Relaxed structures from a DFT study of these cases:
- an O vacancy with added F near the interface of amorphous SiO2 on amorphous InGaZnO4 (model 2)
- an O vacancy near the interface of amorphous SiO2 on amorphous InGaZnO4 (model 2)

They can include metastable forms and reference structures, such as a clean host or a free molecule. Learned potentials proposed many of the starting structures, and made any amorphous part.

A periodic cell (FGa20In20O150Si35Zn20, charge +1), relaxed in r2SCAN:
246
Lattice="11 0 0 0 11 0 0 0 26.7144" pbc="T T T"
In 10.975 9.034 0.028
In 8.412 5.771 0.078
O 3.525 9.032 0.148
Zn 9.011 1.168 0.195
O 6.986 1.465 0.16
Zn 10.752 3.52 0.562
O 7.235 3.96 0.551
O 6.738 6.909 0.732
O 6.79 9.479 0.892
Zn 5.901 0.168 0.962
O 9.732 10.557 0.971
Ga 2.553 10.509 1.057
Zn 2.66 7.543 1.204
O 9.731 7.819 1.289
Zn 2.396 2.556 1.659
O 3.971 6.219 1.65
O 4.222 0.067 1.757
O 9.57 2.427 1.765
O 1.409 9.198 1.782
O 1.058 4.089 1.962
O 1.647 0.858 2.106
O 9.107 5.314 2.086
In 8.476 9.231 2.245
Zn 10.625 0.752 2.317
Zn 10.714 6.567 2.33
In 5.736 6.639 2.549
In 7.9 3.409 2.578
O 1.505 6.84 2.893
O 3.486 3.278 3.022
In 2.842 5.23 3.127
O 6.638 1.968 3.378
Ga 4.536 10.268 3.42
O 7.472 7.629 3.454
O 8.898 10.805 3.529
O 6.766 5.065 3.621
Ga 1.606 8.612 3.573
In 0.032 3.657 3.702
O 3.502 8.763 3.661
O 6.323 10.175 3.738
Ga 8.511 5.975 3.816
Zn 4.863 2.383 4.002
Zn 1.971 0.922 4.18
O 0.208 1.694 4.17
O 9.141 4.042 4.397
O 4.442 6.257 4.381
O 10.105 6.681 4.417
O 3.865 0.623 4.475
Ga 7.351 0.617 4.483
O 0.905 10.087 4.594
Zn 10.139 0.226 4.962
O 1.551 4.649 5.062
Zn 6.742 8.645 5.056
Ga 5.764 5.164 5.298
Ga 3.686 7.684 5.398
O 1.759 7.787 5.472
O 4.626 3.662 5.556
O 8.675 1.311 5.686
O 4.909 9.014 5.972
Ga 2.84 3.652 6.06
In 0.262 6.175 6.123
O 6.128 1.059 6.199
O 2.404 1.84 6.22
O 6.603 6.759 6.151
O 7.909 9.707 6.153
Ga 1.206 9.432 6.316
In 9.041 3.25 6.424
O 7.061 4.258 6.39
In 4.295 0.092 6.507
F 0.056 0.301 6.85
O 3.884 6.668 7.008
O 9.537 5.291 7.108
O 10.513 9.016 7.083
Zn 6.113 2.773 7.247
Zn 7.738 0.487 7.339
Ga 7.742 5.818 7.319
O 2.582 10.022 7.305
Ga 1.05 1.727 7.459
O 10.905 3.108 7.454
Zn 5.468 7.736 7.495
O 0.112 7.788 7.617
Ga 8.672 8.951 7.581
O 2.912 4.038 7.844
O 8.031 2.319 8.139
O 1.14 5.932 8.372
Ga 3.002 5.852 8.377
O 8.252 7.393 8.365
O 4.438 0.615 8.594
Zn 3.408 2.491 8.901
Zn 10.994 4.466 8.857
O 8.214 10.206 8.87
O 5.444 3.064 9.026
O 5.389 8.741 9.047
O 1.701 1.433 9.124
O 7.186 5.272 9.058
In 3.519 9.736 9.195
Ga 0.716 7.703 9.445
O 2.602 7.781 9.638
Ga 8.592 2.648 9.842
O 4.19 5.755 9.815
Ga 5.676 4.651 9.94
Ga 8.697 6.151 9.855
O 9.972 1.454 10.111
O 0.407 9.496 10.103
Zn 9.739 10.516 10.09
O 9.446 4.338 10.215
O 10.334 6.941 10.363
In 6.917 8.91 10.417
In 5.314 1.353 10.451
Ga 0.677 1.952 10.552
O 3.71 2.639 10.865
O 1.017 3.779 10.854
O 7.358 2.099 11.134
O 3.432 10.575 11.085
Ga 3.691 7.08 11.163
O 7.857 7.099 11.205
O 6.023 10.621 11.37
O 8.657 9.697 11.589
Ga 2.728 3.892 11.678
O 5.932 4.721 11.762
In 1.526 10.079 11.77
O 5.302 7.879 11.874
Zn 10.565 4.671 11.974
O 0.879 1.072 12.129
O 2.988 5.662 12.243
In 9.636 7.917 12.312
O 2.7 8.242 12.353
In 7.56 0.341 12.544
Zn 6.958 3.372 12.69
In 6.681 6.387 12.81
In 4.346 9.656 12.81
O 10.771 6.283 12.946
Zn 1.456 7.03 13.242
O 0.281 9.062 13.329
O 2.58 3.397 13.443
O 6.166 1.856 13.52
O 8.094 4.729 13.546
O 10.342 3.448 13.64
O 2.425 10.489 13.83
O 8.987 0.728 13.87
In 0.944 2.079 13.924
O 8.14 7.568 13.864
O 5.635 10.488 14.192
In 3.455 5.055 14.288
O 5.262 6.219 14.419
Si 1.121 9.846 14.517
Si 9.18 4.095 14.607
Si 5.607 1.001 14.791
O 0.16 0.065 15.033
O 2.172 6.479 15.123
Si 9.515 10.987 15.174
O 4.138 1.507 15.254
O 8.946 9.499 15.344
Si 8.151 8.108 15.39
O 8.296 3.031 15.457
O 4.013 8.239 15.617
Si 5.284 7.236 15.721
O 1.638 2.473 15.761
O 9.856 5.022 15.772
O 6.584 8.15 15.824
O 1.417 8.891 15.775
O 6.591 1.16 16.08
Si 2.517 7.757 16.083
Si 3.163 2.402 16.165
O 3.891 3.967 16.168
O 9.18 0.788 16.525
Si 7.981 1.866 16.526
O 8.862 7.243 16.53
O 5.079 6.218 16.962
Si 9.401 5.841 17.1
Si 4.647 4.741 17.447
O 3.178 1.943 17.698
O 2.56 7.526 17.662
O 5.917 3.898 17.892
O 8.236 5.075 17.919
O 7.974 2.431 18.034
O 10.565 6.177 18.17
O 0.75 0.778 18.415
Si 7.403 3.845 18.542
O 3.615 4.837 18.657
Si 2.014 1.772 18.803
Si 2.574 7.926 19.232
O 1.386 3.191 19.253
O 9.861 9.775 19.258
O 2.992 9.461 19.496
Si 10.848 0.052 19.568
Si 10.849 6.555 19.729
O 1.12 7.543 19.801
O 2.876 1.092 19.998
O 3.639 7.039 20.043
O 7.387 3.886 20.15
Si 3.784 5.446 20.16
O 9.915 1.138 20.351
O 9.671 7.427 20.442
O 0.116 5.152 20.516
Si 9.274 8.992 20.601
O 0.946 10.51 20.644
Si 2.544 10.614 20.554
Si 1.246 3.992 20.654
O 5.247 5.22 20.724
O 2.643 4.728 21.041
O 7.68 9.056 20.954
Si 6.491 4.453 21.376
Si 9.377 0.594 21.79
O 0.965 2.861 21.774
O 9.8 9.981 21.838
O 7.754 0.549 21.888
O 3.167 10.503 22.014
Si 7.221 10.022 22.206
O 5.885 3.238 22.25
O 7.314 5.494 22.264
O 5.629 9.889 22.304
O 10.021 1.515 22.948
Si 4.394 10.622 23.03
Si 0.446 2.264 23.169
O 4.88 1.111 23.414
O 9.603 4.987 23.389
O 8.816 7.411 23.361
Si 8.251 5.89 23.515
Si 5.317 2.64 23.615
O 7.815 9.736 23.7
O 1.382 1.22 24.007
O 3.962 3.388 24.172
O 0.463 3.48 24.223
O 0.932 6.014 24.254
Si 8.864 8.684 24.36
O 3.901 9.926 24.395
Si 10.771 4.9 24.472
O 6.463 2.842 24.76
O 3.209 7.354 24.792
O 10.301 9.204 24.811
O 7.555 5.647 24.926
Si 2.042 6.383 25.369
O 5.581 8.3 25.448
Si 4.003 8.653 25.366
Si 1.213 1.264 25.629
Si 3.462 3.541 25.696
O 8.174 8.202 25.781
O 2.736 4.968 25.903
O 10.24 4.922 26.031
O 10.797 1.823 26.189
O 2.387 2.365 26.232
O 1.538 10.802 26.231
Si 6.363 2.925 26.377
Si 6.749 8.25 26.528
O 1.287 7.159 26.574
O 4.752 3.198 26.671

A periodic cell (FGa20In20O150Si35Zn20, net moment 1 μB), relaxed in r2SCAN:
246
Lattice="11 0 0 0 11 0 0 0 26.7144" pbc="T T T"
O 7.004 1.449 0.128
In 8.409 5.781 0.067
In 0.032 9.043 0.056
O 3.558 9.063 0.139
Zn 9.03 1.168 0.226
O 7.26 3.952 0.516
Zn 10.733 3.519 0.61
O 6.738 6.925 0.735
O 6.833 9.497 0.905
Zn 5.914 0.178 0.953
O 9.761 10.561 1.017
Ga 2.582 10.522 1.104
Zn 2.708 7.557 1.211
O 9.776 7.824 1.274
Zn 2.367 2.55 1.721
O 4.011 6.248 1.665
O 4.266 0.06 1.792
O 9.54 2.405 1.77
O 1.479 9.175 1.792
O 1.024 4.057 2.008
O 9.099 5.337 2.058
O 1.653 0.846 2.159
Zn 10.754 6.545 2.3
In 8.527 9.222 2.261
Zn 10.601 0.748 2.431
In 7.915 3.463 2.573
In 5.76 6.701 2.588
O 3.581 3.341 2.908
O 1.54 6.825 2.888
In 2.89 5.249 3.166
O 6.612 2.031 3.34
O 7.522 7.688 3.452
Ga 4.613 10.286 3.468
O 8.97 10.84 3.548
O 6.797 5.109 3.633
Ga 1.686 8.573 3.604
O 3.6 8.77 3.666
In 0.092 3.604 3.808
Ga 8.53 6.003 3.807
O 6.414 10.222 3.802
Zn 4.824 2.42 4.003
O 0.151 1.609 4.218
Zn 1.908 0.793 4.284
O 10.126 6.752 4.327
O 9.167 4.067 4.376
O 4.501 6.291 4.378
O 3.865 0.639 4.478
Ga 7.322 0.743 4.468
O 0.891 9.969 4.566
O 1.604 4.626 5.018
Zn 10.018 0.031 5.139
Zn 7.017 8.746 5.17
Ga 5.769 5.214 5.34
Ga 3.801 7.746 5.427
O 1.891 7.791 5.465
O 4.611 3.676 5.563
O 8.63 1.363 5.663
In 0.283 6.395 6.029
O 5.069 9.072 5.972
Ga 2.811 3.624 6.103
O 6.758 6.859 6.079
O 6.146 1.051 6.208
O 8.453 9.669 6.194
O 2.366 1.816 6.254
In 9.008 3.295 6.42
O 7.057 4.33 6.414
Ga 1.101 9.428 6.426
In 4.285 0.11 6.511
O 0.063 0.043 6.709
O 4.132 6.62 6.948
O 9.582 5.339 6.981
Zn 6.116 2.808 7.244
O 2.675 9.898 7.229
Ga 7.847 5.965 7.296
Zn 7.727 0.434 7.351
Ga 0.88 1.53 7.384
O 10.875 3.062 7.425
O 10.926 8.232 7.364
Zn 5.64 7.795 7.476
Ga 9.154 9.027 7.8
O 2.906 4.06 7.873
O 1.277 6.089 7.897
O 8.001 2.326 8.139
Ga 3.09 5.922 8.268
O 8.341 7.481 8.424
Zn 0.06 4.631 8.527
O 4.385 0.611 8.588
F 10.451 10.117 8.821
Zn 3.282 2.444 8.869
O 7.91 10.178 8.872
O 5.424 3.08 9.018
O 7.119 5.38 8.963
O 1.593 1.365 9.065
O 5.277 8.622 9.086
In 3.478 9.682 9.146
Ga 0.599 7.521 9.223
O 2.497 7.724 9.555
O 10.495 6.087 9.725
O 4.162 5.762 9.787
Ga 8.444 2.661 9.892
Ga 5.661 4.685 9.887
Ga 8.645 6.011 9.889
O 9.859 1.54 10.177
Zn 9.29 10.736 10.232
In 5.268 1.359 10.395
In 6.841 8.882 10.383
Ga 0.614 1.889 10.52
O 8.911 4.257 10.674
O 0.048 8.627 10.713
O 3.619 2.584 10.82
O 0.938 3.691 10.881
O 3.201 10.481 11.012
O 7.223 1.956 11.147
Ga 3.663 7.056 11.124
O 7.987 7.136 11.189
O 5.815 10.582 11.37
Ga 2.65 3.849 11.644
O 5.952 4.739 11.706
O 8.459 9.753 11.667
In 1.371 9.892 11.743
O 5.313 7.835 11.85
Zn 10.435 4.59 11.9
O 0.776 0.938 12.084
O 2.953 5.618 12.196
In 9.65 8.034 12.296
O 2.715 8.184 12.361
Zn 6.997 3.373 12.6
In 7.314 0.285 12.667
O 10.739 6.292 12.694
In 4.267 9.671 12.74
In 6.73 6.377 12.771
Zn 1.399 6.99 13.186
O 2.57 3.36 13.423
O 0.283 8.974 13.473
O 6.115 1.965 13.595
O 8.032 4.701 13.63
O 10.305 3.414 13.652
In 0.916 2.035 13.849
O 2.402 10.478 13.811
O 8.867 0.645 13.9
O 8.18 7.548 13.855
O 5.601 10.555 14.137
In 3.44 5.058 14.223
O 5.257 6.203 14.374
Si 9.155 4.049 14.629
Si 1.131 9.855 14.565
Si 5.554 1.051 14.813
O 0.125 0.07 15.02
O 2.146 6.5 15.078
Si 9.48 10.944 15.182
O 4.074 1.492 15.278
Si 8.157 8.066 15.386
O 8.992 9.431 15.396
O 8.313 2.985 15.52
O 4.02 8.22 15.602
O 1.575 2.47 15.712
Si 5.287 7.212 15.675
O 9.857 4.996 15.774
O 6.577 8.145 15.768
O 1.47 8.954 15.856
O 6.538 1.144 16.109
Si 3.092 2.426 16.137
O 3.846 3.982 16.143
Si 2.521 7.753 16.063
O 9.131 0.713 16.554
Si 7.951 1.809 16.553
O 8.791 7.175 16.554
O 5.103 6.198 16.927
Si 9.386 5.791 17.106
Si 4.643 4.73 17.412
O 2.579 7.465 17.64
O 3.119 1.991 17.678
O 5.907 3.87 17.853
O 8.254 4.996 17.94
O 7.929 2.356 18.071
O 10.546 6.156 18.176
O 0.721 0.791 18.409
Si 7.377 3.789 18.539
O 3.641 4.838 18.651
Si 1.983 1.785 18.795
Si 2.572 7.913 19.194
O 1.361 3.197 19.272
O 9.846 9.778 19.265
O 2.988 9.454 19.442
Si 10.84 0.051 19.565
Si 10.849 6.553 19.724
O 1.113 7.552 19.764
O 2.867 1.087 19.965
O 3.625 7.043 20.038
O 7.343 3.849 20.146
Si 3.798 5.452 20.15
O 9.925 1.139 20.368
O 9.68 7.427 20.45
O 0.135 5.168 20.538
Si 2.55 10.602 20.512
Si 9.283 8.991 20.614
O 0.953 10.495 20.619
Si 1.256 3.998 20.674
O 5.262 5.265 20.733
O 2.667 4.721 21.035
O 7.692 9.054 20.977
Si 6.486 4.458 21.377
Si 9.395 0.593 21.808
O 0.985 2.868 21.799
O 9.819 9.979 21.847
O 7.772 0.547 21.909
O 3.193 10.485 21.962
O 5.847 3.262 22.25
O 7.359 5.476 22.247
Si 7.24 10.021 22.23
O 5.649 9.885 22.319
O 10.043 1.514 22.962
Si 4.394 10.617 23.01
Si 0.468 2.263 23.194
O 4.864 1.111 23.386
O 9.64 4.998 23.399
O 8.84 7.415 23.365
Si 8.279 5.889 23.508
Si 5.299 2.64 23.613
O 7.842 9.736 23.719
O 1.396 1.215 24.032
O 3.949 3.375 24.186
O 0.484 3.48 24.242
O 0.968 6.008 24.273
Si 8.888 8.68 24.379
O 3.883 9.914 24.362
Si 10.798 4.903 24.496
O 6.464 2.831 24.738
O 3.255 7.343 24.809
O 10.32 9.206 24.84
O 7.564 5.644 24.907
Si 2.081 6.378 25.389
O 5.615 8.354 25.443
Si 4.027 8.667 25.365
Si 1.222 1.267 25.659
Si 3.473 3.527 25.722
O 8.189 8.188 25.788
O 2.764 4.963 25.928
O 10.253 4.923 26.045
O 10.8 1.825 26.198
O 2.393 2.363 26.256
O 1.554 10.809 26.269
Si 6.383 2.912 26.359
Si 6.767 8.269 26.542
O 1.327 7.165 26.582
O 4.777 3.175 26.663

A periodic cell (FGa20In20O150Si35Zn20, charge +1), relaxed in r2SCAN:
246
Lattice="11 0 0 0 11 0 0 0 26.7144" pbc="T T T"
In 10.966 9.002 0.04
In 8.412 5.745 0.089
Zn 9.017 1.145 0.222
O 6.98 1.438 0.22
O 3.502 9.02 0.167
Zn 10.761 3.494 0.594
O 7.228 3.934 0.579
O 6.716 6.872 0.709
O 6.781 9.448 0.879
Zn 5.897 0.132 1.034
O 9.726 10.522 0.969
Ga 2.515 10.492 1.093
Zn 2.648 7.536 1.241
O 9.714 7.78 1.284
Zn 2.414 2.493 1.708
O 3.937 6.182 1.656
O 4.181 0.069 1.773
O 9.59 2.4 1.813
O 1.387 9.173 1.829
O 1.065 4.034 2.005
O 9.104 5.279 2.092
O 1.605 0.825 2.172
In 8.461 9.209 2.232
Zn 10.708 6.537 2.332
Zn 10.568 0.689 2.399
In 5.727 6.552 2.516
In 7.898 3.363 2.601
O 1.488 6.816 2.932
O 3.526 3.261 3.026
In 2.812 5.189 3.14
O 7.462 7.582 3.409
Ga 4.496 10.254 3.43
O 6.652 1.945 3.458
O 8.894 10.808 3.494
O 6.765 5.022 3.628
Ga 1.585 8.577 3.626
In 0.034 3.543 3.73
O 3.475 8.74 3.691
O 6.295 10.163 3.65
Ga 8.511 5.941 3.814
Zn 4.867 2.361 4.041
Zn 1.938 0.854 4.258
O 0.17 1.594 4.288
O 9.153 4.018 4.409
O 4.446 6.221 4.376
O 10.095 6.669 4.412
Ga 7.364 0.547 4.526
O 3.848 0.606 4.506
O 0.904 9.988 4.729
Zn 6.649 8.552 4.933
Zn 10.112 0.031 5.049
O 1.539 4.602 5.057
Ga 5.756 5.138 5.308
Ga 3.712 7.648 5.405
O 1.793 7.705 5.539
O 4.612 3.637 5.616
O 8.712 1.258 5.739
O 4.94 8.995 5.939
O 9.102 9.343 5.92
O 7.698 9.825 5.98
Ga 2.81 3.638 6.101
In 0.271 6.207 6.093
O 6.633 6.747 6.104
O 6.157 1.026 6.241
O 2.386 1.819 6.273
In 9.038 3.22 6.414
O 7.075 4.249 6.391
In 4.318 0.085 6.526
Ga 1.231 9.324 6.462
O 3.975 6.654 7.014
F 0.101 0.084 7.055
O 9.566 5.305 7.118
Zn 6.11 2.761 7.25
Ga 7.757 5.825 7.294
O 2.677 9.972 7.318
Zn 7.812 0.488 7.397
Ga 1.012 1.657 7.484
O 10.88 3.056 7.468
Zn 5.549 7.764 7.474
O 0.021 8.418 7.567
Ga 9.199 8.835 7.7
O 2.81 4.099 7.875
O 8.02 2.34 8.162
O 1.083 6.096 8.187
O 8.246 7.424 8.322
Ga 2.975 5.935 8.354
O 4.448 0.654 8.604
Zn 10.987 4.551 8.736
O 8.447 10.166 8.735
Zn 3.388 2.547 8.903
O 5.413 3.111 9.01
O 7.179 5.312 9.041
O 5.444 8.791 9.015
O 1.71 1.451 9.146
In 3.57 9.762 9.217
Ga 0.712 7.844 9.302
O 2.599 7.794 9.57
Ga 8.6 2.723 9.846
O 4.155 5.775 9.811
Ga 8.706 6.196 9.815
Ga 5.665 4.695 9.919
O 0.465 9.587 10.133
Zn 9.807 10.609 10.108
O 9.979 1.538 10.151
O 9.475 4.411 10.176
O 10.329 7.08 10.226
In 6.972 8.935 10.371
In 5.303 1.392 10.451
Ga 0.699 2.022 10.558
O 1.044 3.846 10.834
O 3.709 2.679 10.873
O 7.359 2.162 11.127
Ga 3.698 7.103 11.146
O 3.488 10.628 11.096
O 7.888 7.134 11.186
O 6.079 10.652 11.315
O 8.684 9.749 11.536
Ga 2.741 3.945 11.68
O 5.936 4.775 11.741
O 5.324 7.905 11.842
In 1.572 10.15 11.788
Zn 10.58 4.697 11.941
O 0.906 1.135 12.134
O 3.003 5.709 12.254
In 9.67 7.975 12.254
O 2.726 8.287 12.307
In 7.577 0.393 12.514
Zn 6.938 3.42 12.681
O 10.796 6.336 12.847
In 6.702 6.433 12.795
In 4.386 9.667 12.795
Zn 1.474 7.082 13.215
O 0.314 9.079 13.335
O 2.582 3.446 13.446
O 6.171 1.888 13.504
O 8.085 4.769 13.545
O 10.338 3.494 13.616
O 8.174 7.615 13.833
O 2.453 10.506 13.832
O 9.003 0.735 13.85
In 0.944 2.135 13.927
O 5.655 10.518 14.17
In 3.463 5.096 14.294
O 5.275 6.253 14.408
Si 1.144 9.876 14.522
Si 9.175 4.125 14.593
Si 5.615 1.03 14.775
O 0.177 0.098 15.02
O 2.174 6.531 15.103
Si 9.533 0.007 15.161
O 4.147 1.537 15.243
O 8.298 3.049 15.433
Si 8.176 8.13 15.37
O 8.978 9.518 15.352
O 4.032 8.264 15.628
Si 5.304 7.26 15.718
O 1.645 2.505 15.763
O 9.86 5.035 15.766
O 6.606 8.172 15.799
O 1.442 8.94 15.794
O 6.6 1.181 16.064
Si 2.53 7.79 16.086
Si 3.171 2.426 16.162
O 3.897 3.993 16.167
O 9.193 0.816 16.506
Si 7.99 1.888 16.51
O 8.868 7.25 16.513
O 5.098 6.236 16.956
Si 9.405 5.854 17.097
Si 4.66 4.761 17.445
O 3.183 1.952 17.69
O 2.57 7.526 17.66
O 5.928 3.913 17.881
O 8.244 5.09 17.926
O 7.987 2.449 18.019
O 10.572 6.186 18.165
O 0.757 0.778 18.415
Si 7.41 3.855 18.541
O 3.631 4.847 18.658
Si 2.024 1.77 18.8
Si 2.585 7.92 19.233
O 1.396 3.186 19.259
O 9.871 9.772 19.258
O 2.997 9.456 19.494
Si 10.856 0.051 19.569
Si 10.857 6.549 19.729
O 1.135 7.527 19.805
O 2.892 1.085 19.988
O 3.656 7.039 20.044
O 7.377 3.872 20.149
Si 3.79 5.445 20.168
O 9.917 1.133 20.353
O 9.682 7.424 20.44
O 0.113 5.141 20.511
Si 9.282 8.988 20.601
O 0.956 10.514 20.645
Si 2.554 10.611 20.553
Si 1.248 3.986 20.66
O 5.244 5.203 20.749
O 2.64 4.733 21.041
O 7.687 9.051 20.954
Si 6.491 4.432 21.39
Si 9.382 0.587 21.794
O 0.976 2.854 21.785
O 9.81 9.975 21.837
O 7.759 0.537 21.896
O 3.179 10.497 22.01
Si 7.227 10.009 22.213
O 5.895 3.224 22.281
O 7.328 5.471 22.266
O 5.635 9.87 22.321
O 10.029 1.507 22.95
Si 4.396 10.603 23.041
Si 0.456 2.249 23.179
O 4.884 1.089 23.427
O 9.61 4.957 23.404
O 8.82 7.384 23.363
Si 8.258 5.863 23.523
Si 5.322 2.616 23.643
O 7.829 9.716 23.701
O 1.379 1.198 24.027
O 3.966 3.36 24.202
O 0.48 3.462 24.236
O 0.922 5.999 24.284
Si 8.866 8.656 24.363
O 3.878 9.906 24.398
Si 10.773 4.873 24.494
O 6.463 2.799 24.797
O 3.19 7.337 24.818
O 10.304 9.166 24.819
O 7.561 5.615 24.932
Si 2.034 6.359 25.401
O 5.559 8.286 25.448
Si 3.981 8.642 25.383
Si 1.2 1.246 25.649
Si 3.457 3.512 25.725
O 8.16 8.173 25.775
O 2.728 4.94 25.924
O 10.239 4.885 26.051
O 10.782 1.812 26.199
O 2.38 2.336 26.261
O 1.514 10.785 26.262
Si 6.356 2.889 26.414
Si 6.734 8.222 26.518
O 1.279 7.129 26.611
O 4.746 3.171 26.701

A periodic cell (FGa20In20O150Si35Zn20, charge +1), relaxed in r2SCAN:
246
Lattice="11 0 0 0 11 0 0 0 26.7144" pbc="T T T"
In 10.98 9.016 0.033
In 8.409 5.753 0.073
Zn 9.016 1.144 0.2
O 6.984 1.44 0.17
O 3.518 9.027 0.157
O 7.231 3.937 0.547
Zn 10.746 3.502 0.573
O 6.724 6.885 0.718
O 6.791 9.457 0.892
Zn 5.901 0.144 0.982
O 9.738 10.534 0.975
Ga 2.549 10.5 1.083
Zn 2.653 7.539 1.223
O 9.728 7.788 1.273
O 3.948 6.197 1.649
Zn 2.4 2.536 1.669
O 4.222 0.053 1.781
O 9.572 2.398 1.776
O 1.408 9.188 1.814
O 1.051 4.067 1.976
O 1.653 0.843 2.141
O 9.092 5.279 2.069
In 8.479 9.203 2.235
Zn 10.623 0.722 2.341
Zn 10.714 6.542 2.322
In 5.722 6.599 2.533
In 7.892 3.379 2.566
O 1.5 6.834 2.921
O 3.497 3.263 3.021
In 2.824 5.207 3.136
O 6.641 1.958 3.412
O 7.457 7.597 3.426
Ga 4.543 10.265 3.445
O 8.919 10.767 3.529
O 6.748 5.026 3.609
Ga 1.614 8.596 3.606
In 0.026 3.611 3.715
O 3.506 8.759 3.695
O 6.338 10.17 3.728
Ga 8.484 5.941 3.789
Zn 4.857 2.377 4.036
Zn 1.986 0.939 4.239
O 0.197 1.645 4.188
O 10.082 6.651 4.347
O 9.133 4.019 4.396
O 4.438 6.225 4.37
O 3.882 0.61 4.524
Ga 7.382 0.597 4.485
O 0.913 10.036 4.681
Zn 10.165 0.129 4.987
O 1.518 4.65 5.048
Zn 6.777 8.616 5.024
Ga 5.748 5.122 5.295
Ga 3.736 7.655 5.403
O 1.807 7.756 5.527
O 4.578 3.655 5.591
O 8.731 1.262 5.688
O 4.986 8.971 5.956
Ga 2.788 3.682 6.1
In 0.218 6.229 6.061
O 6.618 6.69 6.121
O 7.966 9.646 6.131
O 6.214 1.022 6.205
O 2.341 1.875 6.216
In 9.027 3.217 6.407
O 7.046 4.188 6.381
Ga 1.348 9.41 6.382
In 4.423 0.042 6.527
O 10.309 8.121 6.846
F 0.075 0.172 6.923
O 3.944 6.661 7.018
O 9.505 5.29 7.135
Zn 7.851 0.42 7.338
Zn 6.141 2.708 7.29
Ga 7.682 5.733 7.343
O 2.736 10.048 7.308
Ga 1.01 1.698 7.464
O 10.866 3.083 7.46
Zn 5.534 7.722 7.507
Ga 8.666 8.786 7.538
O 0.239 8.794 7.775
O 2.765 4.122 7.883
O 8.036 2.274 8.143
O 1.041 6.165 8.164
Ga 2.944 5.958 8.364
O 7.973 7.361 8.417
O 4.485 0.64 8.603
Zn 10.93 4.604 8.697
O 8.375 10.116 8.8
Zn 3.38 2.56 8.906
O 5.379 3.083 9.002
O 5.411 8.776 9.039
O 1.706 1.449 9.123
O 7.201 5.127 9.093
In 3.568 9.77 9.228
Ga 0.713 7.815 9.4
O 2.6 7.781 9.599
Ga 8.605 2.685 9.829
O 4.161 5.778 9.803
Ga 8.652 6.131 9.851
Ga 5.625 4.643 9.956
O 9.978 1.482 10.138
Zn 9.804 10.533 10.074
O 9.493 4.366 10.187
O 10.26 7.053 10.174
O 0.45 9.523 10.273
In 6.962 8.901 10.389
In 5.287 1.359 10.466
Ga 0.686 2.01 10.546
O 1.054 3.826 10.845
O 3.722 2.69 10.878
O 7.354 2.146 11.114
O 3.494 10.649 11.103
Ga 3.714 7.095 11.162
O 7.88 7.09 11.224
O 6.078 10.629 11.351
O 8.679 9.721 11.563
Ga 2.737 3.936 11.699
O 5.899 4.753 11.776
In 1.593 10.168 11.85
Zn 10.594 4.68 11.938
O 5.341 7.888 11.854
O 0.915 1.151 12.139
O 3.001 5.708 12.257
In 9.666 7.965 12.26
O 2.761 8.3 12.327
In 7.609 0.391 12.499
Zn 6.931 3.398 12.681
O 10.828 6.343 12.795
In 6.7 6.407 12.827
In 4.42 9.665 12.794
Zn 1.475 7.123 13.24
O 0.338 9.046 13.399
O 6.185 1.855 13.501
O 2.585 3.451 13.466
O 8.079 4.751 13.541
O 10.344 3.503 13.625
O 9.019 0.755 13.851
In 0.945 2.139 13.937
O 8.191 7.583 13.857
O 2.454 10.518 13.865
O 5.638 10.499 14.214
In 3.454 5.114 14.302
O 5.269 6.259 14.429
Si 9.173 4.125 14.595
Si 1.154 9.88 14.568
Si 5.617 1.02 14.784
O 0.177 0.104 15.037
O 2.171 6.557 15.115
Si 9.533 0.016 15.162
O 4.155 1.557 15.241
O 8.966 9.531 15.335
O 8.304 3.05 15.443
Si 8.186 8.132 15.38
Si 5.311 7.262 15.741
O 4.043 8.269 15.663
O 1.645 2.507 15.774
O 9.849 5.056 15.757
O 6.618 8.167 15.815
O 1.466 8.97 15.856
O 6.598 1.188 16.074
Si 2.541 7.8 16.114
Si 3.175 2.435 16.163
O 3.893 4.006 16.175
O 9.188 0.814 16.513
Si 7.99 1.89 16.518
O 8.894 7.28 16.536
O 5.115 6.237 16.978
Si 9.406 5.865 17.098
Si 4.659 4.764 17.456
O 3.19 1.956 17.691
O 2.58 7.506 17.683
O 5.92 3.905 17.894
O 8.23 5.103 17.908
O 7.992 2.458 18.024
O 10.574 6.17 18.172
O 0.759 0.78 18.412
Si 7.41 3.865 18.537
O 3.627 4.857 18.665
Si 2.027 1.773 18.796
O 1.398 3.189 19.255
Si 2.581 7.92 19.25
O 9.873 9.772 19.254
O 2.998 9.457 19.5
Si 10.857 0.053 19.564
Si 10.856 6.549 19.732
O 1.124 7.54 19.809
O 2.892 1.089 19.986
O 7.395 3.894 20.145
O 3.641 7.041 20.077
Si 3.789 5.447 20.177
O 9.916 1.134 20.348
O 9.675 7.422 20.437
O 0.124 5.146 20.518
Si 9.282 8.988 20.595
O 0.955 10.518 20.644
Si 2.553 10.616 20.552
Si 1.253 3.984 20.659
O 5.253 5.216 20.738
O 7.686 9.052 20.948
O 2.65 4.719 21.05
Si 6.5 4.447 21.379
Si 9.381 0.587 21.787
O 0.973 2.849 21.777
O 9.807 9.975 21.833
O 7.758 0.54 21.889
O 3.174 10.506 22.012
Si 7.226 10.012 22.204
O 5.897 3.23 22.253
O 7.327 5.487 22.262
O 5.634 9.876 22.307
O 10.027 1.507 22.946
Si 4.399 10.611 23.032
Si 0.454 2.25 23.171
O 4.889 1.098 23.414
O 9.611 4.969 23.391
O 8.831 7.397 23.363
Si 8.262 5.878 23.514
Si 5.324 2.628 23.615
O 7.823 9.721 23.696
O 1.382 1.201 24.015
O 3.967 3.373 24.175
O 0.476 3.466 24.225
O 0.931 6.003 24.266
Si 8.868 8.671 24.361
O 3.893 9.917 24.394
Si 10.777 4.882 24.479
O 6.468 2.821 24.763
O 3.202 7.347 24.803
O 10.302 9.194 24.818
O 7.559 5.632 24.92
Si 2.043 6.369 25.382
O 5.572 8.296 25.448
Si 3.995 8.649 25.373
Si 1.21 1.248 25.636
Si 3.463 3.523 25.698
O 8.167 8.187 25.776
O 2.739 4.952 25.906
O 10.241 4.899 26.034
O 10.793 1.81 26.191
O 2.385 2.35 26.238
O 1.535 10.791 26.253
Si 6.361 2.898 26.379
Si 6.743 8.233 26.524
O 1.287 7.142 26.59
O 4.751 3.173 26.672
